Relaxed surfaces of Te3Ca2Se4Li10 (P-3m1)

Miller indices refer to the conventional cell with roughly a = 4.3 Å, c = 24.9 Å. A slab's termination, or an adsorbate's site, needn't be the most stable one. Unless it was free, the lattice is the bulk crystal's, which may come from another functional.

A (01-13) slab (6 Ca, 30 Li, 12 Se and 9 Te atoms), relaxed in r2SCAN+rVV10:
57
Lattice="4.3527 0 0 -2.1763 27.3733 0 0 0 24.7953" pbc="T T F"
Li 0 18.3 7.518
Te 2.176 19.808 7.938
Li 2.176 14.755 8.024
Li 0 11.142 8.368
Se 0 16.013 8.563
Ca 0 21.979 8.563
Li 2.176 7.529 8.682
Te 2.176 24.215 8.782
Li 0 3.942 8.868
Se 2.176 12.396 8.904
Se 0 8.775 9.242
Li 2.176 17.31 9.323
Ca 0 26.383 9.359
Se 2.176 5.149 9.52
Te 0 1.257 9.584
Li 0 13.688 9.682
Li 2.176 10.067 10.022
Li 0 6.431 10.331
Li 2.176 2.701 10.45
Li 2.176 19.902 10.744
Li 0 16.297 11.139
Li 2.176 12.662 11.483
Te 0 21.365 11.591
Li 0 9.029 11.823
Se 2.176 17.586 11.889
Ca 2.176 23.579 11.988
Li 2.176 5.435 12.084
Se 0 13.947 12.227
Te 0 25.816 12.398
Se 2.176 10.312 12.568
Li 0 18.824 12.712
Ca 0 0.68 12.807
Se 0 6.673 12.906
Li 2.176 15.229 12.973
Te 2.176 2.893 13.204
Li 0 11.596 13.313
Li 2.176 7.962 13.657
Li 0 4.356 14.052
Li 0 21.558 14.345
Li 2.176 17.828 14.465
Li 0 14.192 14.774
Li 2.176 10.571 15.113
Te 2.176 23.002 15.212
Se 0 19.11 15.276
Ca 0 25.249 15.436
Li 0 6.949 15.473
Se 2.176 15.483 15.554
Se 0 11.862 15.891
Li 2.176 20.316 15.927
Te 0 0.044 16.013
Li 0 16.73 16.114
Ca 2.176 2.28 16.232
Se 2.176 8.246 16.232
Li 2.176 13.117 16.427
Li 0 9.503 16.771
Te 0 4.451 16.858
Li 2.176 5.958 17.278

A (0001) slab (2 Ca, 10 Li, 4 Se and 3 Te atoms), relaxed in r2SCAN+rVV10 with the first 11 atoms held:
19
Lattice="4.3527 0 0 -2.1763 3.7695 0 0 0 38.1751" pbc="T T F"
Li 2.176 1.257 12.543
Li 0 2.513 14.283
Se 2.176 1.257 15.112
Li 0 0 15.941
Li 2.176 1.257 17.681
Se 0 0 18.51
Li 0 2.513 19.316
Li 0 0 21.089
Te 0 2.513 22.117
Ca 2.176 1.257 24
Te 0 0 25.877
Li 2.176 1.257 7.676
Se 0 0 8.284
Li 0 2.513 9.164
Li 0 0 10.869
Se 0 2.513 11.717
Ca 0 2.513 27.756
Te 2.176 1.257 29.673
Li 0 0 30.494

A (01-12) slab (12 Ca, 60 Li, 24 Se and 18 Te atoms), relaxed in r2SCAN+rVV10:
114
Lattice="8.7054 0 0 0 26.0432 0 0 0 25.8444" pbc="T T F"
Te 8.702 0.297 7.169
Ca 1.95 2.284 8.211
Ca 6.758 2.287 8.23
Li 4.338 7.084 8.281
Li 0.009 7.173 8.365
Te 4.347 4.25 8.585
Li 6.521 10.632 8.638
Li 2.184 10.623 8.651
Te 0.011 4.506 8.815
Li 0 14.217 8.793
Li 4.352 14.221 8.791
Li 4.348 21.375 8.828
Li 2.173 17.831 8.915
Li 6.532 17.83 8.914
Li 0.005 21.409 8.854
Se 2.199 8.162 9.19
Se 6.505 8.175 9.154
Se 0.001 11.763 9.361
Se 4.352 11.773 9.365
Se 2.174 15.381 9.49
Se 6.531 15.381 9.49
Te 2.199 22.808 9.523
Te 6.507 22.802 9.496
Se 0.001 19.003 9.619
Se 4.352 18.987 9.616
Li 6.464 5.681 9.759
Li 2.241 5.665 9.868
Ca 8.699 24.991 9.99
Li 0.005 9.331 10.168
Li 4.349 9.319 10.153
Li 2.177 12.943 10.306
Li 6.528 12.942 10.307
Li 0 16.562 10.426
Li 4.352 16.555 10.425
Ca 4.363 24.801 10.448
Li 2.184 20.187 10.543
Li 6.521 20.185 10.535
Te 2.212 1.051 11.026
Te 6.496 1.056 11.038
Ca 4.345 3.247 11.746
Ca 0.012 3.259 11.805
Li 2.181 8.039 11.788
Li 6.524 8.09 11.752
Li 0.001 11.673 11.96
Li 4.352 11.67 11.959
Li 2.175 15.306 12.08
Li 6.53 15.307 12.081
Li 4.354 18.947 12.201
Li 8.704 18.95 12.205
Li 2.157 22.591 12.297
Li 6.548 22.583 12.268
Te 6.514 5.398 12.475
Te 2.192 5.333 12.615
Se -0.001 9.187 12.72
Se 4.353 9.19 12.726
Se 2.176 12.838 12.859
Se 6.53 12.838 12.859
Se 0.001 16.479 12.985
Se 4.352 16.479 12.985
Se 2.177 20.13 13.124
Se 6.529 20.127 13.118
Te 8.69 23.984 13.229
Te 4.367 23.918 13.369
Li 0.019 6.726 13.548
Li 4.334 6.734 13.576
Li 2.178 10.366 13.639
Li 6.528 10.37 13.644
Li 0.001 14.011 13.764
Li 4.352 14.01 13.763
Li 2.176 17.644 13.885
Li 6.53 17.646 13.885
Ca 2.165 0.014 14.039
Ca 6.536 0.027 14.098
Li 4.358 21.227 14.092
Li 8.7 21.278 14.057
Te 4.386 2.218 14.807
Te 8.67 2.223 14.818
Li 4.361 9.132 15.31
Li 8.698 9.129 15.302
Ca 6.518 4.516 15.396
Li 2.176 12.755 15.419
Li 6.529 12.762 15.419
Li 4.354 16.374 15.537
Li 8.704 16.374 15.538
Li 2.172 19.986 15.677
Li 6.533 19.998 15.691
Ca 2.183 4.326 15.855
Li 8.641 23.652 15.977
Li 4.418 23.636 16.085
Se 2.175 10.313 16.225
Se 6.53 10.33 16.229
Te 4.375 6.515 16.348
Te 8.683 6.509 16.321
Se 0.002 13.936 16.355
Se 4.351 13.936 16.355
Se 6.53 17.544 16.479
Se 2.176 17.554 16.484
Se 4.377 21.142 16.69
Se 8.683 21.155 16.654
Li 0.003 11.486 16.93
Li 4.35 11.487 16.931
Li 2.171 7.908 16.991
Li 6.534 7.942 17.016
Te 2.166 24.811 17.029
Li 2.176 15.1 17.051
Li 6.529 15.096 17.054
Li 4.361 18.685 17.206
Li 8.697 18.694 17.193
Te 6.534 25.067 17.259
Li 2.168 22.144 17.48
Ca 0.226 0.99 17.633
Ca 4.124 0.986 17.615
Li 6.543 22.233 17.563
Te 2.18 2.977 18.675
